Relaxed crystal structures

Ba3GaN3 (P63/m), relaxed in r2SCAN:
{"group": "P6_3/m", "cell": {"a": 8.013, "c": 5.764}, "sites": [["Ba", "6h", 0.3615, 0.0691, 0.25], ["Ga", "2c", "1/3", "2/3", 0.25], ["N", "6h", 0.1085, 0.6914, 0.25]]}

InGaN2 (Pna21), relaxed in r2SCAN:
{"group": "Pna2_1", "cell": {"a": 5.802, "b": 6.741, "c": 5.446}, "sites": [["Ga", "4a", 0.077, 0.1257, 0], ["In", "4a", 0.4105, 0.1238, 0.498], ["N", "4a", 0.4004, 0.1412, 0.8964], ["N", "4a", 0.0649, 0.1087, 0.3578]]}

In3GaN4 (Pmn21), relaxed in r2SCAN:
{"group": "Pmn2_1", "cell": {"a": 6.904, "b": 5.981, "c": 5.586}, "sites": [["Ga", "2a", 0, 0.8302, 0], ["In", "2a", 0, 0.158, 0.4978], ["In", "4b", 0.2488, 0.3303, 0.9985], ["N", "2a", 0, 0.8267, 0.3489], ["N", "2a", 0, 0.1395, 0.886], ["N", "4b", 0.266, 0.3237, 0.387]]}

In2GaN3 (Cmc21), relaxed in r2SCAN:
{"group": "Cmc2_1", "cell": {"a": 10.289, "b": 5.932, "c": 5.513}, "sites": [["In", "8b", 0.1628, 0.3285, 0], ["Ga", "4a", 0, 0.16, 0.5011], ["N", "8b", 0.1547, 0.3214, 0.3932], ["N", "4a", 0, 0.1408, 0.8568]]}

In2GaN3 (Cc), relaxed in r2SCAN:
{"group": "Cc", "cell": {"a": 5.904, "b": 10.276, "c": 5.88, "beta": 109.01}, "sites": [["Ga", "4a", 0, 0.0797, 0], ["In", "4a", -0.0006, 0.4159, -0.0021], ["In", "4a", -0.0019, 0.7552, -0.002], ["N", "4a", 0.3497, 0.0848, 0.1112], ["N", "4a", 0.3883, 0.4296, 0.1434], ["N", "4a", 0.3815, 0.7361, 0.1117]]}

Zn3GaN3 (R3m), relaxed in r2SCAN:
{"group": "R3m", "cell": {"a": 3.312, "c": 25.606}, "sites": [["Zn", "3a", 0, 0, 0.296], ["Zn", "3a", 0, 0, 0.7037], ["Zn", "3a", 0, 0, 0.8866], ["Ga", "3a", 0, 0, 0.1352], ["N", "3a", 0, 0, -0.0026], ["N", "3a", 0, 0, 0.2139], ["N", "3a", 0, 0, 0.7809]]}

Zn3N2 (Ia-3), no spin, relaxed in r2SCAN:
{"group": "Ia-3", "cell": {"a": 9.716}, "sites": [["Zn", "48e", 0.3983, 0.1503, 0.3735], ["N", "8b", 0.25, 0.25, 0.25], ["N", "24d", 0.9793, 0, 0.25]]}

Zn3Ga2N4 (P63/mmc), relaxed in r2SCAN:
{"group": "P6_3/mmc", "cell": {"a": 3.292, "c": 22.212}, "sites": [["Zn", "2c", "1/3", "2/3", 0.25], ["Zn", "4f", "1/3", "2/3", 0.0428], ["Ga", "4e", 0, 0, 0.156], ["N", "2a", 0, 0, 0], ["N", "2b", 0, 0, 0.25], ["N", "4f", "1/3", "2/3", 0.1338]]}

Zn3Ga2N4 (P63mc), relaxed in r2SCAN:
{"group": "P6_3mc", "cell": {"a": 3.28, "c": 22.283}, "sites": [["N", "2a", 0, 0, 0], ["Zn", "2b", "1/3", "2/3", 0.0472], ["N", "2b", "1/3", "2/3", 0.1352], ["Ga", "2a", 0, 0, 0.1599], ["N", "2a", 0, 0, 0.2492], ["Ga", "2b", "1/3", "2/3", 0.2749], ["N", "2b", "1/3", "2/3", 0.3647], ["Zn", "2a", 0, 0, 0.3737], ["Zn", "2b", "1/3", "2/3", 0.4606]]}

Zn3Ga4N6 (P63mc), relaxed in r2SCAN:
{"group": "P6_3mc", "cell": {"a": 3.248, "c": 32.703}, "sites": [["N", "2a", 0, 0, 0], ["Zn", "2b", "1/3", "2/3", 0.0332], ["N", "2b", "1/3", "2/3", 0.0927], ["Ga", "2a", 0, 0, 0.1104], ["N", "2a", 0, 0, 0.1709], ["Ga", "2b", "1/3", "2/3", 0.1888], ["N", "2b", "1/3", "2/3", 0.2492], ["Ga", "2a", 0, 0, 0.2671], ["N", "2a", 0, 0, 0.3276], ["Ga", "2b", "1/3", "2/3", 0.3459], ["N", "2b", "1/3", "2/3", 0.4067], ["Zn", "2a", 0, 0, 0.4142], ["Zn", "2b", "1/3", "2/3", 0.4734]]}

In3GaN4 (Pmc21), relaxed in r2SCAN:
{"group": "Pmc2_1", "cell": {"a": 6.938, "b": 5.975, "c": 5.558}, "sites": [["Ga", "2a", 0, 0.1596, 0.501], ["In", "4c", 0.2375, 0.3295, 0.0015], ["In", "2b", 0.5, 0.1697, 0.5009], ["N", "2a", 0, 0.1388, 0.8549], ["N", "4c", 0.2297, 0.323, 0.3924], ["N", "2b", 0.5, 0.1747, 0.889]]}

In5Ga2N7 (P21), relaxed in r2SCAN:
{"group": "P2_1", "cell": {"a": 12.404, "b": 5.554, "c": 5.963, "beta": 103.85}, "sites": [["In", "2a", -0.0024, 0, 0.8292], ["In", "2a", 0.144, -0.0004, 0.4141], ["In", "2a", 0.2872, -0.0002, 0.9745], ["Ga", "2a", 0.4319, -0.0009, 0.5459], ["In", "2a", 0.5718, -0.0011, 0.1275], ["In", "2a", 0.7091, -0.0008, 0.6842], ["Ga", "2a", 0.8572, 0.0021, 0.2587], ["N", "2a", 0.0084, 0.3897, 0.8267], ["N", "2a", 0.1463, 0.3897, 0.4323], ["N", "2a", 0.2761, 0.3893, 0.9619], ["N", "2a", 0.4401, 0.354, 0.5419], ["N", "2a", 0.5687, 0.3896, 0.1432], ["N", "2a", 0.7033, 0.3906, 0.6736], ["N", "2a", 0.8574, 0.3522, 0.2541]]}

ScGaN2 (Pna21), relaxed in r2SCAN:
{"group": "Pna2_1", "cell": {"a": 5.817, "b": 6.794, "c": 5.165}, "sites": [["Ga", "4a", 0.0779, 0.1268, 0], ["Sc", "4a", 0.4067, 0.1242, 0.4889], ["N", "4a", 0.4061, 0.1346, 0.9007], ["N", "4a", 0.0639, 0.1141, 0.3775]]}

In8Ga3N11 (P21), relaxed in r2SCAN:
{"group": "P2_1", "cell": {"a": 19.179, "b": 5.566, "c": 5.969, "beta": 98.91}, "sites": [["In", "2a", 0, 0.0002, 0.8302], ["Ga", "2a", 0.0914, 0.0019, 0.3758], ["In", "2a", 0.1818, 0, 0.9212], ["In", "2a", 0.2738, -0.0007, 0.4788], ["In", "2a", 0.3651, -0.0005, 0.0135], ["Ga", "2a", 0.4567, -0.0014, 0.5583], ["In", "2a", 0.5457, -0.0014, 0.1145], ["In", "2a", 0.6328, -0.0012, 0.6461], ["Ga", "2a", 0.7268, 0.0016, 0.1936], ["In", "2a", 0.8161, -0.0002, 0.7384], ["In", "2a", 0.909, -0.0005, 0.2965], ["N", "2a", 0.9939, 0.3895, 0.8203], ["N", "2a", 0.0919, 0.3516, 0.3718], ["N", "2a", 0.1879, 0.3892, 0.9168], ["N", "2a", 0.2753, 0.3889, 0.4969], ["N", "2a", 0.3578, 0.3884, 0.0029], ["N", "2a", 0.462, 0.3532, 0.553], ["N", "2a", 0.5435, 0.3887, 0.1309], ["N", "2a", 0.6292, 0.3898, 0.6367], ["N", "2a", 0.7265, 0.3512, 0.1894], ["N", "2a", 0.8232, 0.3891, 0.7347], ["N", "2a", 0.9091, 0.3886, 0.3146]]}

In8Ga3N11 (P21), relaxed in r2SCAN:
{"group": "P2_1", "cell": {"a": 9.121, "b": 5.575, "c": 12.401, "beta": 93.04}, "sites": [["Ga", "2a", 0.2571, 0.0006, 0.1026], ["In", "2a", 0.623, -0.0017, 0.1989], ["In", "2a", 0.9808, -0.002, 0.2845], ["In", "2a", 0.3492, -0.0018, 0.3769], ["Ga", "2a", 0.714, 0, 0.4718], ["In", "2a", 0.0763, -0.0019, 0.5637], ["In", "2a", 0.4353, -0.0021, 0.6467], ["In", "2a", 0.8049, -0.0013, 0.7456], ["Ga", "2a", 0.1704, 0.0002, 0.8377], ["In", "2a", 0.5279, -0.0016, 0.9251], ["In", "2a", 0.8966, -0.0014, 0.0134], ["N", "2a", 0.2601, 0.3509, 0.1047], ["N", "2a", 0.6346, 0.3867, 0.1968], ["N", "2a", 0.9721, 0.3865, 0.2749], ["N", "2a", 0.3432, 0.387, 0.3867], ["N", "2a", 0.7162, 0.3493, 0.4739], ["N", "2a", 0.0885, 0.387, 0.5579], ["N", "2a", 0.4271, 0.3864, 0.6409], ["N", "2a", 0.8004, 0.3878, 0.7555], ["N", "2a", 0.1682, 0.3499, 0.837], ["N", "2a", 0.545, 0.3861, 0.9199], ["N", "2a", 0.8793, 0.39, 0.0168]]}

In8Ga3N11 (Cmc21), relaxed in r2SCAN:
{"group": "Cmc2_1", "cell": {"a": 38.046, "b": 5.963, "c": 5.544}, "sites": [["Ga", "4a", 0, 0.1598, 0.501], ["In", "8b", 0.0439, 0.329, 0.0004], ["In", "8b", 0.0907, 0.171, 0.5005], ["Ga", "8b", 0.1347, 0.3402, 0.0012], ["In", "8b", 0.1782, 0.1707, 0.5014], ["In", "8b", 0.2254, 0.3305, 0.0018], ["N", "4a", 0, 0.1401, 0.8561], ["N", "8b", 0.0416, 0.3224, 0.3923], ["N", "8b", 0.093, 0.1775, 0.8924], ["N", "8b", 0.1345, 0.3602, 0.356], ["N", "8b", 0.1764, 0.1771, 0.8926], ["N", "8b", 0.2265, 0.325, 0.3901]]}
